Relaxed structures: Pm-3m CuAu3(100) on I-42d CuBS2(110)

6 cells of CuAu3(100) on 3 of CuBS2(110), with [01-2] along [001]; the film is strained by +4.0% and −4.7% in the plane and +1.2% along its normal. The learned potential PET-MAD placed the film on the substrate, for up to three pairs of terminations. DFT then relaxed up to 6 Å on each side of the interface, with the rest of the substrate held and the rest of the film rigid, and the same atoms of each slab alone.

The interface (54 Au, 33 B, 51 Cu and 66 S atoms), relaxed in r2SCAN+rVV10:
204
Lattice="-7.1041 5.5453 0 -2.9409 -11.0907 0 0 0 44.8" pbc="T T F"
S -8.274 -4.948 7.292
S -2.558 -4.948 7.292
S -3.946 0.598 7.292
S -4.238 -7.499 7.916
S -5.626 -1.954 7.916
S -7.014 3.591 7.916
Cu -7.632 -2.986 8.079
Cu -1.916 -2.986 8.079
Cu -3.304 2.559 8.079
B -9.626 -5.634 8.222
B -3.91 -5.634 8.222
B -5.297 -0.088 8.222
S -3.762 -10.306 9.318
Cu -7.392 -5.516 9.319
Cu -1.675 -5.516 9.319
S -5.149 -4.761 9.318
Cu -3.063 0.029 9.319
S -6.537 0.784 9.318
B -3.608 -8.367 9.514
B -4.995 -2.822 9.514
B -6.383 2.723 9.514
S -8.883 -2.219 9.738
S -3.167 -2.219 9.738
S -4.555 3.326 9.738
S -4.63 -7.793 11.09
S -6.018 -2.248 11.09
S -7.405 3.298 11.09
B -6.489 -8.313 11.288
Cu -4.325 -5.571 11.29
B -7.877 -2.768 11.288
B -2.16 -2.768 11.288
Cu -5.713 -0.026 11.29
Cu -7.101 5.52 11.29
S -7.957 -4.705 11.442
S -2.241 -4.705 11.442
S -3.629 0.84 11.442
S -7.267 -7.478 12.85
S -8.654 -1.933 12.85
S -2.938 -1.933 12.85
Cu -3.635 -8.318 13.036
B -7.187 -5.545 13.036
B -1.47 -5.545 13.036
Cu -5.022 -2.773 13.036
B -2.858 0 13.036
Cu -6.41 2.773 13.036
S -5.331 -4.999 13.222
S -6.719 0.547 13.222
S -1.002 0.547 13.222
S -8.189 -4.999 14.608
S -2.473 -4.999 14.608
S -3.861 0.547 14.608
B -4.329 -5.545 14.794
Cu -7.881 -2.773 14.794
Cu -2.164 -2.773 14.794
B -5.716 0 14.794
B 0 0 14.794
Cu -3.552 2.773 14.794
S -4.408 -7.478 14.98
S -5.796 -1.933 14.98
S -7.184 3.612 14.98
S -3.715 -10.251 16.367
S -5.102 -4.706 16.367
S -6.49 0.84 16.367
B -3.635 -8.318 16.553
Cu -7.187 -5.545 16.553
Cu -1.47 -5.545 16.553
B -5.022 -2.773 16.553
Cu -2.858 0 16.553
B -6.41 2.773 16.553
S -8.883 -2.226 16.739
S -3.167 -2.226 16.739
S -4.554 3.319 16.739
S -4.637 -7.771 18.126
S -6.025 -2.226 18.126
S -7.413 3.319 18.126
Cu -4.329 -5.545 18.312
B -7.881 -2.773 18.312
B -2.164 -2.773 18.312
Cu -5.716 0 18.312
Cu 0 0 18.312
B -3.552 2.773 18.312
S -7.96 -4.706 18.498
S -2.244 -4.706 18.498
S -3.632 0.84 18.498
S -7.267 -7.478 19.885
S -8.654 -1.933 19.885
S -2.938 -1.933 19.885
Cu -3.635 -8.318 20.07
B -7.187 -5.545 20.07
B -1.47 -5.545 20.07
Cu -5.022 -2.773 20.07
B -2.858 0 20.07
Cu -6.41 2.773 20.07
S -5.331 -4.999 20.256
S -6.719 0.547 20.256
S -1.002 0.547 20.256
S -8.193 -4.994 21.646
S -2.476 -5 21.637
S -3.87 0.558 21.643
B -4.324 -5.57 21.822
Cu -7.88 -2.771 21.827
Cu -2.142 -2.774 21.808
B -5.723 -0.009 21.825
B -0.004 -0.014 21.845
Cu -6.514 -8.3 21.866
S -4.408 -7.504 22.016
S -5.793 -1.947 22.013
S -7.162 3.605 22.019
S -3.711 -10.28 23.443
S -5.086 -4.743 23.395
S -6.515 0.836 23.392
Cu -7.172 -5.618 23.53
B -3.606 -8.351 23.582
Cu -1.488 -5.579 23.567
B -4.975 -2.812 23.566
Cu -2.884 -0.036 23.568
B -6.396 2.773 23.614
S -3.151 -2.257 23.75
S -8.876 -2.234 23.777
S -4.554 3.288 23.856
S -5.987 -2.286 25.145
Cu -5.536 -0.115 25.141
S -7.461 3.299 25.15
S -4.645 -7.813 25.152
Cu -4.228 -5.604 25.319
B -7.832 -2.858 25.267
B -2.175 -2.909 25.259
B -3.521 2.64 25.354
Cu -2.957 -11.06 25.534
S -7.853 -4.73 25.478
S -2.161 -4.772 25.559
S -3.522 0.76 25.58
Au -3.881 -8.896 27.234
Au -6.056 -5.234 27.241
Au -2.986 -2.513 27.179
Au -8.35 -2.006 27.18
Cu -6.848 -7.794 27.323
Cu -2.187 -0.095 27.311
Cu -7.803 0.562 27.255
Cu -5.605 -2.33 27.438
Au -5.226 0.915 27.46
Au -6.522 3.776 27.452
Cu -3.472 -6.002 27.643
Cu -8.771 -4.647 27.562
Au -4.523 -4.06 29.221
Au -6.575 -0.607 29.278
Au -5.264 -6.932 29.369
Au -1.33 -2.334 29.446
Au -3.91 -1.276 29.438
Au -0.553 0.396 29.363
Au -3.149 1.459 29.37
Au -2.69 -7.865 29.543
Au -7.906 -6.143 29.481
Au -7.204 -3.371 29.466
Au -1.97 -5.068 29.58
Au -5.846 2.259 29.701
Au -6.215 -5.126 31.448
Cu -5.554 -2.34 31.426
Au -4.422 -8.819 31.469
Cu -6.995 -7.863 31.503
Cu -3.661 -6.06 31.5
Cu -8.894 -4.218 31.46
Au -3.015 -3.243 31.467
Au -8.1 -1.437 31.498
Cu -2.231 -0.446 31.452
Au -4.835 0.395 31.477
Au -6.761 4.209 31.494
Cu -7.479 1.375 31.58
Au -3.479 -10.655 33.511
Au -2.744 -7.88 33.508
Au -5.357 -6.958 33.511
Au -7.97 -6.032 33.508
Au -2.009 -5.109 33.511
Au -4.622 -4.183 33.508
Au -7.235 -3.261 33.511
Au -1.273 -2.335 33.508
Au -3.886 -1.412 33.511
Au -6.5 -0.486 33.508
Au -3.151 1.362 33.508
Au -5.764 2.284 33.511
Au -4.415 -8.808 35.521
Cu -7.031 -7.893 35.54
Cu -3.683 -6.045 35.54
Au -6.293 -5.111 35.521
Cu -8.909 -4.197 35.54
Au -2.944 -3.263 35.521
Cu -5.56 -2.348 35.54
Au -8.17 -1.414 35.521
Cu -2.212 -0.5 35.54
Au -4.822 0.434 35.521
Cu -7.438 1.349 35.54
Au -6.7 4.131 35.521
Au -3.474 -10.661 37.479
Au -5.352 -6.965 37.479
Au -2.004 -5.116 37.479
Au -7.23 -3.268 37.479
Au -3.882 -1.419 37.479
Au -5.759 2.278 37.479
Au -2.737 -7.889 37.552
Au -7.964 -6.041 37.552
Au -4.615 -4.192 37.552
Au -1.267 -2.344 37.552
Au -6.493 -0.495 37.552
Au -3.145 1.353 37.552

The strained slab of Pm-3m CuAu3(100) alone (54 Au and 18 Cu atoms), relaxed in r2SCAN+rVV10:
72
Lattice="-7.1041 5.5453 0 -2.9409 -11.0907 0 0 0 24" pbc="T T F"
Au -4.417 -8.794 6.954
Au -6.298 -5.121 6.957
Au -2.962 -3.28 6.957
Au -8.18 -1.423 6.96
Au -4.847 0.397 6.955
Au -6.714 4.129 6.954
Cu -7.03 -7.878 7.165
Cu -3.693 -6.051 7.164
Cu -8.914 -4.19 7.164
Cu -5.568 -2.348 7.164
Cu -2.222 -0.507 7.164
Cu -7.45 1.337 7.164
Au -2.751 -7.893 8.995
Au -5.366 -6.968 9.035
Au -7.98 -6.042 8.985
Au -2.02 -5.122 9.026
Au -4.632 -4.196 8.993
Au -7.242 -3.271 9.025
Au -1.281 -2.352 8.982
Au -3.894 -1.424 9.028
Au -6.51 -0.5 8.999
Au -0.55 0.427 9.018
Au -3.161 1.349 8.967
Au -5.77 2.275 9.01
Au -4.434 -8.821 11.03
Cu -3.695 -6.039 11.023
Au -6.311 -5.117 11.034
Cu -8.924 -4.193 11.019
Au -2.955 -3.268 11.032
Cu -5.57 -2.342 11.021
Au -8.185 -1.42 11.036
Cu -2.222 -0.495 11.017
Au -4.831 0.435 11.029
Cu -7.445 1.355 11.016
Cu -4.105 3.2 11.018
Au -6.714 4.123 11.028
Au -2.756 -7.886 13.046
Au -5.37 -6.964 13.049
Au -7.983 -6.038 13.046
Au -2.021 -5.115 13.049
Au -4.634 -4.189 13.046
Au -7.247 -3.267 13.049
Au -1.286 -2.341 13.046
Au -3.899 -1.418 13.049
Au -6.512 -0.492 13.046
Au -0.551 0.43 13.049
Au -3.164 1.356 13.046
Au -5.777 2.278 13.049
Au -4.427 -8.814 15.058
Cu -3.695 -6.051 15.078
Au -6.305 -5.117 15.058
Cu -8.921 -4.203 15.078
Au -2.957 -3.269 15.058
Cu -5.573 -2.354 15.078
Au -8.183 -1.42 15.058
Cu -2.225 -0.506 15.078
Au -4.835 0.428 15.058
Cu -7.451 1.343 15.078
Cu -4.103 3.191 15.078
Au -6.713 4.125 15.058
Au -5.365 -6.971 17.016
Au -2.017 -5.122 17.016
Au -7.243 -3.274 17.016
Au -3.894 -1.425 17.016
Au -0.546 0.423 17.016
Au -5.772 2.272 17.016
Au -2.75 -7.895 17.089
Au -7.976 -6.047 17.089
Au -4.628 -4.198 17.089
Au -1.28 -2.35 17.089
Au -6.506 -0.501 17.089
Au -3.158 1.347 17.089

The interface (54 Au, 33 B, 51 Cu and 66 S atoms), relaxed in r2SCAN+rVV10:
204
Lattice="-7.1041 5.5453 0 -2.9409 -11.0907 0 0 0 44.8" pbc="T T F"
S -8.274 -4.948 7.129
S -2.558 -4.948 7.129
S -3.946 0.598 7.129
S -4.238 -7.499 7.754
S -5.626 -1.954 7.754
S -7.014 3.591 7.754
Cu -7.632 -2.986 7.917
Cu -1.916 -2.986 7.917
Cu -3.304 2.559 7.917
B -9.626 -5.634 8.059
B -3.91 -5.634 8.059
B -5.297 -0.088 8.059
S -3.762 -10.306 9.156
Cu -7.392 -5.516 9.157
Cu -1.675 -5.516 9.157
S -5.149 -4.761 9.156
Cu -3.063 0.029 9.157
S -6.537 0.784 9.156
B -3.608 -8.367 9.352
B -4.995 -2.822 9.352
B -6.383 2.723 9.352
S -8.883 -2.219 9.576
S -3.167 -2.219 9.576
S -4.555 3.326 9.576
S -4.63 -7.793 10.928
S -6.018 -2.248 10.928
S -7.405 3.298 10.928
B -6.489 -8.313 11.126
Cu -4.325 -5.571 11.128
B -7.877 -2.768 11.126
B -2.16 -2.768 11.126
Cu -5.713 -0.026 11.128
Cu -7.101 5.52 11.128
S -7.957 -4.705 11.279
S -2.241 -4.705 11.279
S -3.629 0.84 11.279
S -7.267 -7.478 12.688
S -8.654 -1.933 12.688
S -2.938 -1.933 12.688
Cu -3.635 -8.318 12.874
B -7.187 -5.545 12.874
B -1.47 -5.545 12.874
Cu -5.022 -2.773 12.874
B -2.858 0 12.874
Cu -6.41 2.773 12.874
S -5.331 -4.999 13.059
S -6.719 0.547 13.059
S -1.002 0.547 13.059
S -8.189 -4.999 14.446
S -2.473 -4.999 14.446
S -3.861 0.547 14.446
B -4.329 -5.545 14.632
Cu -7.881 -2.773 14.632
Cu -2.164 -2.773 14.632
B -5.716 0 14.632
B 0 0 14.632
Cu -3.552 2.773 14.632
S -4.408 -7.478 14.818
S -5.796 -1.933 14.818
S -7.184 3.612 14.818
S -3.715 -10.251 16.205
S -5.102 -4.706 16.205
S -6.49 0.84 16.205
B -3.635 -8.318 16.391
Cu -7.187 -5.545 16.391
Cu -1.47 -5.545 16.391
B -5.022 -2.773 16.391
Cu -2.858 0 16.391
B -6.41 2.773 16.391
S -8.883 -2.226 16.577
S -3.167 -2.226 16.577
S -4.554 3.319 16.577
S -4.637 -7.771 17.964
S -6.025 -2.226 17.964
S -7.413 3.319 17.964
Cu -4.329 -5.545 18.15
B -7.881 -2.773 18.15
B -2.164 -2.773 18.15
Cu -5.716 0 18.15
Cu 0 0 18.15
B -3.552 2.773 18.15
S -7.96 -4.706 18.336
S -2.244 -4.706 18.336
S -3.632 0.84 18.336
S -7.267 -7.478 19.722
S -8.654 -1.933 19.722
S -2.938 -1.933 19.722
Cu -3.635 -8.318 19.908
B -7.187 -5.545 19.908
B -1.47 -5.545 19.908
Cu -5.022 -2.773 19.908
B -2.858 0 19.908
Cu -6.41 2.773 19.908
S -5.331 -4.999 20.094
S -6.719 0.547 20.094
S -1.002 0.547 20.094
S -8.199 -4.996 21.477
S -2.486 -4.986 21.465
S -3.858 0.561 21.485
Cu -7.841 -2.761 21.637
B -4.333 -5.567 21.664
Cu -2.17 -2.754 21.7
B -5.705 -0.005 21.677
Cu -3.592 2.787 21.707
B -7.108 5.517 21.67
S -4.43 -7.502 21.835
S -5.761 -1.936 21.837
S -7.173 3.587 21.865
S -5.099 -4.715 23.227
S -3.708 -10.296 23.256
Cu -8.537 -0.001 23.341
S -6.444 0.811 23.287
B -3.643 -8.371 23.39
Cu -7.208 -5.502 23.446
B -4.957 -2.782 23.399
Cu -2.861 -0.038 23.405
B -6.386 2.756 23.456
S -8.912 -2.206 23.555
S -3.148 -2.235 23.685
S -4.556 3.364 23.679
B -7.737 -3.121 24.616
S -6.06 -2.329 24.918
S -4.608 -7.83 24.981
S -7.412 3.203 25.035
Cu -4.253 -5.624 25.111
B -2.147 -2.989 25.171
B -3.519 2.705 25.189
S -2.179 -4.844 25.314
Cu -7.095 5.44 25.254
S -7.983 -4.695 25.416
Cu -5.656 -0.1 25.352
S -3.558 0.826 25.361
Au -6.905 -7.494 27.15
Au -2.655 -2.478 27.25
Au -1.904 0.22 27.312
Au -6.138 -4.678 27.529
Au -5.327 -1.908 27.469
Au -7.158 2.051 27.528
Au -4.185 -8.152 27.567
Au -3.466 -5.386 27.608
Au -8.68 -3.41 27.645
Au -7.838 -0.689 27.653
Au -4.718 0.877 27.731
Au -6.438 4.802 27.75
Cu -4.4 -3.6 29.438
Au -3.334 -10.006 29.53
Cu -2.515 -7.207 29.516
Au -5.237 -6.427 29.488
Au -1.782 -4.353 29.526
Cu -1.031 -1.732 29.532
Au -3.567 -0.938 29.478
Cu -2.926 1.915 29.516
Au -5.409 2.947 29.541
Cu -7.726 -5.38 29.617
Au -6.941 -2.644 29.567
Cu -6.286 0.153 29.638
Au -3.445 -5.438 31.505
Au -4.583 1.057 31.549
Au -6.479 4.77 31.549
Au -4.184 -8.178 31.554
Au -6.793 -7.239 31.608
Au -6.027 -4.469 31.578
Au -8.676 -3.56 31.554
Au -2.728 -2.655 31.591
Au -5.319 -1.687 31.569
Au -7.947 -0.782 31.57
Au -1.994 0.125 31.563
Au -7.189 2.009 31.563
Au -3.242 -10.026 33.581
Cu -2.509 -7.249 33.589
Au -5.12 -6.329 33.581
Cu -7.735 -5.4 33.589
Au -1.771 -4.481 33.581
Cu -4.387 -3.552 33.589
Au -6.997 -2.632 33.581
Cu -1.038 -1.703 33.589
Au -3.649 -0.784 33.581
Cu -6.264 0.145 33.589
Cu -2.916 1.994 33.589
Au -5.527 2.913 33.581
Au -4.178 -8.181 35.596
Au -6.79 -7.255 35.636
Au -3.442 -5.407 35.636
Au -6.056 -4.484 35.596
Au -8.668 -3.559 35.636
Au -2.707 -2.636 35.596
Au -5.32 -1.71 35.636
Au -7.933 -0.787 35.596
Au -1.972 0.138 35.636
Au -4.585 1.061 35.596
Au -7.198 1.987 35.636
Au -6.463 4.758 35.596
Cu -2.504 -7.258 37.468
Cu -7.73 -5.41 37.468
Cu -4.382 -3.561 37.468
Cu -1.034 -1.713 37.468
Cu -6.26 0.136 37.468
Cu -2.911 1.984 37.468
Au -3.238 -10.028 37.701
Au -5.116 -6.331 37.701
Au -1.768 -4.482 37.701
Au -6.994 -2.634 37.701
Au -3.646 -0.785 37.701
Au -5.524 2.912 37.701

The strained slab of Pm-3m CuAu3(100) alone (54 Au and 18 Cu atoms), relaxed in r2SCAN+rVV10:
72
Lattice="-7.1041 5.5453 0 -2.9409 -11.0907 0 0 0 24" pbc="T T F"
Au -6.789 -7.264 6.942
Au -3.439 -5.407 6.944
Au -8.666 -3.561 6.941
Au -5.316 -1.719 6.942
Au -1.968 0.136 6.942
Au -7.193 1.983 6.939
Au -4.173 -8.181 6.993
Au -6.056 -4.49 6.993
Au -2.699 -2.635 6.991
Au -7.929 -0.788 6.993
Au -4.583 1.056 6.993
Au -6.459 4.757 6.994
Au -3.237 -10.027 8.939
Cu -2.502 -7.253 8.918
Au -5.116 -6.334 8.938
Cu -7.729 -5.406 8.919
Au -1.763 -4.482 8.939
Cu -4.378 -3.558 8.911
Au -6.993 -2.636 8.938
Cu -1.031 -1.707 8.918
Au -3.644 -0.788 8.939
Cu -6.257 0.136 8.918
Cu -2.91 1.989 8.916
Au -5.524 2.908 8.939
Au -6.055 -4.48 10.949
Au -2.708 -2.633 10.95
Au -4.585 1.064 10.95
Au -6.463 4.762 10.95
Au -4.178 -8.177 10.951
Au -6.792 -7.253 10.956
Au -3.443 -5.404 10.955
Au -8.669 -3.556 10.956
Au -5.321 -1.708 10.956
Au -7.933 -0.784 10.95
Au -1.972 0.141 10.956
Au -7.199 1.99 10.958
Au -3.24 -10.025 12.97
Cu -2.507 -7.247 12.978
Au -5.117 -6.328 12.97
Cu -7.733 -5.399 12.978
Au -1.769 -4.479 12.97
Cu -4.384 -3.55 12.978
Au -6.995 -2.631 12.97
Cu -1.036 -1.702 12.978
Au -3.647 -0.783 12.97
Cu -6.262 0.147 12.978
Cu -2.914 1.995 12.978
Au -5.525 2.914 12.97
Au -4.176 -8.18 14.985
Au -6.788 -7.254 15.025
Au -3.44 -5.406 15.025
Au -6.053 -4.483 14.985
Au -8.666 -3.557 15.025
Au -2.705 -2.634 14.985
Au -5.318 -1.709 15.025
Au -7.931 -0.786 14.985
Au -1.97 0.14 15.025
Au -4.583 1.063 14.985
Au -7.196 1.988 15.025
Au -6.461 4.76 14.985
Cu -2.502 -7.257 16.857
Cu -7.728 -5.408 16.857
Cu -4.38 -3.56 16.857
Cu -1.031 -1.711 16.857
Cu -6.258 0.137 16.857
Cu -2.909 1.986 16.857
Au -3.236 -10.026 17.09
Au -5.114 -6.329 17.09
Au -1.766 -4.481 17.09
Au -6.992 -2.632 17.09
Au -3.643 -0.784 17.09
Au -5.521 2.913 17.09
